Ba3Se2Po (P-3m1)

The starting structure is a guess, made by putting other elements into another crystal's structure, with its cell estimated from like compounds, by learned potentials and a fit to DFT's volumes.

Our DFT code relaxed the cell in HSE06, with our DFT code's soft PAW datasets, plane waves to 600 eV, Gaussian smearing of 0.02 eV. That geometry also served for the hybrid HISS+SOC (our DFT code). A copy was also relaxed with r2SCAN (our DFT code) and the machine-learned potential PET-MAD-S 1.6+D3(BJ).

Computing times, on virtual CPUs of a shared AMD EPYC server
Method | k-points | One run
HSE06 (our DFT code) | 7×7×2 | 41 s on 6 CPUs
HSE06 (VASP) | 5×5×2 | not given
r2SCAN (our DFT code) | 7×7×2 | 47 s on 1 CPU
r2SCAN+D3(BJ)-ATM (our DFT code) | 7×7×2 | 24 s on 1 CPU
HISS+SOC (our DFT code) | 4×4×1 | 3.3 min on 4 CPUs
PET-MAD-S 1.6+D3(BJ) | n/a | under 1 s on 1 CPU
One run is the wall time to compute the 6-atom cell from scratch, at fixed geometry with those k-points, plus any analysis of its bands, orbitals and charges, which differs between methods. Semilocal runs correct the energies, forces and stresses of HSE06 (VASP) for a coarse k-mesh, and a single run's time leaves them out.

Spin-orbit coupling splits the 6p bands of Po by 2 eV or more, so the gaps, masses and densities of states of a method without it are rough. HISS is a doubly range-separated hybrid on PBE, with exact exchange only at middle range.

The crystal is trigonal (P-3m1). Its primitive cell in POSCAR format:
Ba3Se2Po
1.0
2.4035 -4.163 0
2.4035 4.163 0
0 0 11.8504
Se Ba Po
2 3 1
Direct
0.6667 0.3333 0.8418
0.3333 0.6667 0.1582
0 0 0
0.6667 0.3333 0.3159
0.3333 0.6667 0.6841
0 0 0.5

Property | Method and value
Band gap (eV) | HSE06 gives 2.11, r2SCAN gives 1.78, HISS+SOC gives 1.60
Formation energy (eV/atom) | HSE06 gives −2.123, r2SCAN gives −2.201, PET-MAD-S 1.6+D3(BJ) gives −2.252
Volume per atom (Å³) | HSE06 gives 39.52, r2SCAN gives 39.78, PET-MAD-S 1.6+D3(BJ) gives 38.65
Bulk modulus (GPa) | PET-MAD-S 1.6+D3(BJ) gives 38
Harmonic-mean electron mass (m_e) | r2SCAN gives 0.407
Harmonic-mean hole mass (m_e) | r2SCAN gives 0.56

In HSE06 the gap is indirect; the valence edge is mainly Po p.

At 0 K, PBEsol in our DFT code finds no imaginary vibration at the zone centre.